Relaxed structures from a DFT study of these cases:
- Ti on Si's site in PtSi (Pnma)
- Ti on Pt's site in PtSi (Pnma)

They can include metastable forms and reference structures, such as a clean host or a free molecule. Learned potentials proposed many of the starting structures, and made any amorphous part.

A periodic cell (Pt96Si95Ti), relaxed in PBEsol:
192
Lattice="-11.1608 10.8233 0 11.1608 10.8233 0 0 -10.8233 -11.8373" pbc="T T T"
Si -0.985 6.31 -11.401
Si -0.985 9.925 -11.401
Si -0.986 -8.117 -11.333
Si -0.991 -4.509 -11.333
Si 4.587 -4.503 -11.346
Si -6.568 -0.907 -11.335
Si -0.991 -0.903 -11.333
Si 4.587 -0.908 -11.346
Si -6.577 2.7 -11.335
Si -0.986 2.705 -11.333
Si 4.584 2.711 -11.335
Si 4.593 6.319 -11.335
Pt -2.783 8.117 -10.786
Pt -2.805 -6.288 -10.688
Pt 2.771 -6.317 -10.695
Pt -2.798 -2.706 -10.691
Pt 2.773 -2.706 -10.696
Pt -8.381 0.903 -10.699
Pt -2.805 0.877 -10.688
Pt 2.771 0.905 -10.695
Pt 8.341 0.985 -10.656
Pt -2.82 4.427 -10.656
Pt 2.78 4.509 -10.699
Pt 2.75 8.117 -10.721
Pt -0.016 -6.315 -10.01
Pt -5.598 -2.706 -10.01
Pt -0.015 -2.706 -10.007
Pt 5.584 -2.706 -10.026
Pt -5.595 0.9 -10.01
Pt -0.016 0.903 -10.01
Pt 5.553 0.896 -10.013
Pt -5.608 4.515 -10.013
Pt -0.015 4.532 -10.03
Pt 5.565 4.511 -10.01
Pt -0.023 8.117 -10.043
Pt -0.015 11.703 -10.03
Si -3.775 -4.499 -9.358
Si 1.797 -4.51 -9.37
Si -3.775 -0.913 -9.358
Si 1.797 -0.902 -9.37
Si 7.391 -0.902 -9.413
Si -9.364 2.7 -9.376
Si 1.797 2.712 -9.376
Si -3.77 6.314 -9.413
Si 1.795 6.319 -9.388
Si 1.795 9.916 -9.388
Si -3.787 2.666 -9.348
Si 7.374 2.746 -9.348
Si -1.794 -2.706 -8.362
Si 3.79 -2.706 -8.387
Si -7.38 0.895 -8.377
Si -1.795 0.896 -8.363
Si 3.776 0.906 -8.375
Si -7.385 4.505 -8.375
Si -1.8 4.497 -8.385
Si 3.781 4.516 -8.377
Si 9.366 4.516 -8.363
Si -1.8 8.117 -8.419
Si 3.773 8.117 -8.392
Si -1.8 11.738 -8.385
Pt 5.608 -0.907 -7.756
Pt -5.553 6.319 -7.756
Pt 0.014 6.318 -7.753
Pt 0.014 9.916 -7.753
Pt 0.017 -4.507 -7.728
Pt -5.56 -0.906 -7.735
Pt 0.017 -0.905 -7.728
Pt -5.575 2.705 -7.736
Pt 0.014 2.715 -7.747
Pt 5.586 2.706 -7.736
Pt 5.6 6.318 -7.735
Pt 0.014 13.52 -7.747
Pt 2.812 -0.899 -7.06
Pt -8.357 2.698 -7.053
Pt 2.803 2.714 -7.053
Pt -8.349 6.311 -7.06
Pt -2.768 6.318 -7.081
Pt 2.805 6.319 -7.059
Pt -2.768 9.917 -7.081
Pt 2.805 9.916 -7.059
Pt -2.768 -0.907 -7.029
Pt -2.781 2.706 -7.045
Pt 8.38 2.706 -7.045
Pt 8.392 6.319 -7.029
Si 0.993 -2.706 -6.4
Si -4.589 0.9 -6.409
Si 0.994 0.905 -6.422
Si 6.574 0.897 -6.428
Si -10.167 4.507 -6.422
Si -4.586 4.514 -6.428
Si 0.992 4.517 -6.422
Si 6.572 4.512 -6.409
Si -4.58 8.117 -6.432
Si 0.987 8.117 -6.425
Si 6.582 8.117 -6.391
Si 0.992 11.718 -6.422
Si -0.992 -0.92 -5.377
Si -6.568 2.695 -5.414
Si -0.984 2.71 -5.427
Si 4.593 2.717 -5.414
Si -6.557 6.31 -5.435
Si -0.992 6.315 -5.434
Si 4.59 6.324 -5.42
Si 10.169 6.331 -5.377
Si -6.557 9.925 -5.435
Si -0.992 9.919 -5.434
Si 4.59 9.911 -5.42
Si -0.984 13.525 -5.427
Pt -2.802 0.931 -4.778
Pt 2.783 0.909 -4.789
Pt -8.377 4.503 -4.789
Pt -2.804 4.522 -4.789
Pt 2.777 4.518 -4.781
Pt 8.359 4.48 -4.778
Pt -8.35 8.117 -4.8
Pt -2.8 8.117 -4.796
Pt 2.762 8.117 -4.783
Pt -2.804 11.713 -4.789
Pt 2.777 11.717 -4.781
Pt 8.38 8.117 -4.739
Pt 0.03 -2.706 -4.06
Pt 0 0.913 -4.109
Pt -5.591 4.51 -4.103
Pt -0.016 4.514 -4.102
Pt 5.57 4.526 -4.094
Pt -5.583 8.117 -4.105
Pt -0.018 8.117 -4.101
Pt 5.561 8.117 -4.098
Pt -5.591 11.725 -4.103
Pt -0.016 11.721 -4.102
Pt 5.57 11.709 -4.094
Pt 0 15.322 -4.109
Si 1.835 -0.907 -3.472
Si -3.784 2.721 -3.456
Si 1.808 2.713 -3.457
Si -9.326 6.318 -3.472
Si -3.778 6.319 -3.463
Si 1.796 6.316 -3.455
Si -3.778 9.916 -3.463
Si 1.796 9.919 -3.455
Si -3.784 13.514 -3.456
Si 1.808 13.522 -3.457
Si 7.414 6.296 -3.424
Si 7.414 9.939 -3.424
Si -1.779 0.938 -2.478
Si -1.798 4.524 -2.467
Si 3.779 4.512 -2.459
Si -7.363 8.117 -2.464
Si -1.8 8.117 -2.468
Si 3.778 8.117 -2.457
Si -7.374 11.735 -2.466
Si -1.798 11.711 -2.467
Si 3.779 11.722 -2.459
Si -1.779 15.297 -2.478
Si 3.787 15.323 -2.466
Ti 9.279 8.117 -2.269
Pt 0.063 -0.874 -1.854
Pt 0.063 17.109 -1.854
Pt 0.012 2.713 -1.826
Pt -5.554 6.318 -1.826
Pt 0.008 6.314 -1.823
Pt 5.564 6.314 -1.828
Pt -5.554 9.917 -1.826
Pt 0.008 9.921 -1.823
Pt 5.564 9.921 -1.828
Pt -5.568 13.517 -1.829
Pt 0.012 13.522 -1.826
Pt 5.593 13.541 -1.829
Pt -2.772 2.743 -1.135
Pt 2.8 2.711 -1.133
Pt -2.773 6.323 -1.136
Pt 2.783 6.313 -1.13
Pt -8.323 9.933 -1.147
Pt -2.773 9.912 -1.136
Pt 2.783 9.922 -1.13
Pt 8.328 10.134 -1.087
Pt -2.772 13.491 -1.135
Pt 2.8 13.524 -1.133
Pt -2.833 16.925 -1.087
Pt 2.838 17.125 -1.147
Si 0.963 18.941 -0.55
Si 1.007 0.913 -0.502
Si -4.588 4.517 -0.493
Si 0.988 4.512 -0.494
Si -4.584 8.117 -0.49
Si 0.985 8.117 -0.493
Si 6.565 8.117 -0.529
Si -4.588 11.718 -0.493
Si 0.988 11.723 -0.494
Si 6.522 11.761 -0.477
Si -4.639 15.297 -0.477
Si 1.007 15.322 -0.502

A periodic cell (Pt95Si96Ti), relaxed in PBEsol:
192
Lattice="-11.1608 10.8233 0 11.1608 10.8233 0 0 -10.8233 -11.8373" pbc="T T T"
Si -6.579 -0.902 -11.355
Si 4.581 6.313 -11.355
Si -0.989 -8.118 -11.345
Si -0.992 -4.507 -11.337
Si 4.593 -4.507 -11.33
Si -0.992 -0.904 -11.337
Si 4.593 -0.905 -11.33
Si -6.568 2.707 -11.346
Si -0.989 2.706 -11.345
Si 4.593 2.705 -11.346
Si -0.99 6.318 -11.328
Si -0.99 9.917 -11.328
Pt -2.803 -6.322 -10.739
Pt 2.78 -6.317 -10.708
Pt -2.813 -2.706 -10.705
Pt 2.774 -2.706 -10.697
Pt -8.391 0.904 -10.708
Pt -2.803 0.911 -10.739
Pt 2.78 0.905 -10.708
Pt 8.356 0.924 -10.669
Pt -2.805 4.488 -10.669
Pt 2.77 4.508 -10.708
Pt -2.809 8.117 -10.658
Pt 2.763 8.117 -10.708
Pt -0.004 -6.317 -10.019
Pt -5.605 -2.706 -10.039
Pt -0.023 -2.706 -10.007
Pt 5.563 -2.706 -10.002
Pt -5.599 0.896 -10.028
Pt -0.004 0.905 -10.019
Pt 5.565 0.901 -10.012
Pt -5.596 4.511 -10.012
Pt -0.017 4.513 -10.016
Pt 5.562 4.516 -10.028
Pt -0.018 8.117 -10.012
Pt -0.017 11.721 -10.016
Si -3.786 -4.525 -9.398
Si 1.813 -4.514 -9.38
Si -3.786 -0.887 -9.398
Si 1.813 -0.897 -9.38
Si 7.384 -0.891 -9.361
Si -9.363 2.704 -9.379
Si -3.784 2.683 -9.375
Si 1.798 2.707 -9.379
Si 7.376 2.728 -9.375
Si -3.776 6.303 -9.361
Si 1.788 6.311 -9.381
Si 1.788 9.924 -9.381
Si -1.806 -2.706 -8.357
Si 3.785 -2.706 -8.37
Si -7.386 0.903 -8.389
Si -1.799 0.916 -8.416
Si 3.786 0.908 -8.381
Si -7.374 4.503 -8.381
Si -1.8 4.493 -8.363
Si 3.775 4.509 -8.389
Si 9.362 4.495 -8.416
Si -1.801 8.117 -8.357
Si 3.764 8.117 -8.389
Si -1.8 11.742 -8.363
Pt 0.033 -4.515 -7.754
Pt -5.608 -0.919 -7.779
Pt 0.033 -0.897 -7.754
Pt 5.552 6.331 -7.779
Pt 5.605 -0.898 -7.734
Pt -5.561 2.693 -7.739
Pt 0.017 2.709 -7.739
Pt 5.6 2.718 -7.739
Pt -5.556 6.31 -7.734
Pt 0.004 6.318 -7.737
Pt 0.004 9.917 -7.737
Pt 0.017 13.526 -7.739
Pt -2.797 -0.861 -7.134
Pt 2.823 -0.894 -7.057
Pt -8.354 2.705 -7.058
Pt 2.807 2.707 -7.058
Pt -8.338 6.306 -7.057
Pt 2.781 6.308 -7.057
Pt 8.364 6.273 -7.134
Pt 2.781 9.927 -7.057
Pt -2.771 2.675 -7.043
Pt 8.39 2.737 -7.043
Pt -2.775 6.298 -7.034
Pt -2.775 9.937 -7.034
Si 6.575 8.117 -6.471
Si 0.993 -2.706 -6.441
Si -4.602 0.87 -6.422
Si 0.989 0.901 -6.412
Si 6.576 0.916 -6.414
Si -10.172 4.511 -6.412
Si -4.585 4.495 -6.414
Si 0.986 4.512 -6.412
Si 6.559 4.542 -6.422
Si -4.59 8.117 -6.407
Si 1.001 8.117 -6.408
Si 0.986 11.723 -6.412
Si -0.956 -0.838 -5.457
Si 10.205 6.25 -5.457
Si -6.57 2.707 -5.421
Si -1.004 2.71 -5.409
Si 4.591 2.705 -5.421
Si -6.572 6.314 -5.412
Si -0.991 6.318 -5.41
Si 4.598 6.301 -5.445
Si -6.572 9.921 -5.412
Si -0.991 9.917 -5.41
Si 4.598 9.934 -5.445
Si -1.004 13.525 -5.409
Ti 8.462 8.117 -4.931
Pt -2.819 0.75 -4.77
Pt 2.784 0.896 -4.784
Pt -8.377 4.515 -4.784
Pt -2.808 4.462 -4.771
Pt 2.775 4.508 -4.785
Pt 8.342 4.662 -4.77
Pt -8.42 8.117 -4.777
Pt -2.805 8.117 -4.776
Pt 2.815 8.117 -4.78
Pt 2.775 11.727 -4.785
Pt -2.808 11.773 -4.771
Pt -0.044 -2.706 -4.15
Pt 5.605 8.117 -4.164
Pt -0.01 0.943 -4.087
Pt -5.592 4.513 -4.097
Pt -0.015 4.526 -4.091
Pt 5.561 4.492 -4.098
Pt -5.612 8.117 -4.096
Pt 0.003 8.117 -4.092
Pt -5.592 11.722 -4.097
Pt -0.015 11.709 -4.091
Pt 5.561 11.743 -4.098
Pt -0.01 15.292 -4.087
Si 1.766 -0.901 -3.463
Si -3.77 2.633 -3.476
Si 1.806 2.706 -3.459
Si -9.395 6.313 -3.463
Si -3.778 6.301 -3.466
Si 1.81 6.318 -3.458
Si -3.778 9.934 -3.466
Si 1.81 9.917 -3.458
Si 1.806 13.529 -3.459
Si -3.77 13.602 -3.476
Si 7.395 6.431 -3.409
Si 7.395 9.804 -3.409
Si -1.809 0.87 -2.46
Si -1.802 4.499 -2.46
Si 3.789 4.513 -2.462
Si -7.397 8.117 -2.46
Si -1.797 8.117 -2.465
Si 3.817 8.117 -2.478
Si 9.25 8.117 -2.532
Si -7.382 11.722 -2.466
Si -1.802 11.735 -2.46
Si 3.789 11.722 -2.462
Si 3.778 15.337 -2.466
Si -1.809 15.365 -2.46
Pt -0.021 -0.914 -1.829
Pt 0.019 2.718 -1.819
Pt -5.566 6.317 -1.83
Pt 0.024 6.319 -1.819
Pt 5.601 6.315 -1.818
Pt -5.566 9.918 -1.83
Pt 0.024 9.916 -1.819
Pt 5.601 9.92 -1.818
Pt -5.561 13.532 -1.828
Pt 0.019 13.516 -1.819
Pt 5.599 13.526 -1.828
Pt -0.021 17.148 -1.829
Pt -2.769 2.686 -1.15
Pt -2.769 13.549 -1.15
Pt 2.806 2.708 -1.143
Pt -2.771 6.31 -1.148
Pt 2.821 6.323 -1.141
Pt -8.374 9.929 -1.142
Pt -2.771 9.925 -1.148
Pt 2.821 9.912 -1.141
Pt 8.369 9.925 -1.063
Pt 2.806 13.527 -1.143
Pt -2.792 17.133 -1.063
Pt 2.787 17.13 -1.142
Si 0.981 0.891 -0.511
Si -4.594 4.508 -0.516
Si 0.997 4.515 -0.501
Si -4.589 8.117 -0.509
Si 0.996 8.117 -0.495
Si 6.576 8.117 -0.475
Si -4.594 11.727 -0.516
Si 0.997 11.72 -0.501
Si 6.581 11.729 -0.492
Si -4.579 15.33 -0.492
Si 0.981 15.344 -0.511
Si 0.975 18.941 -0.508
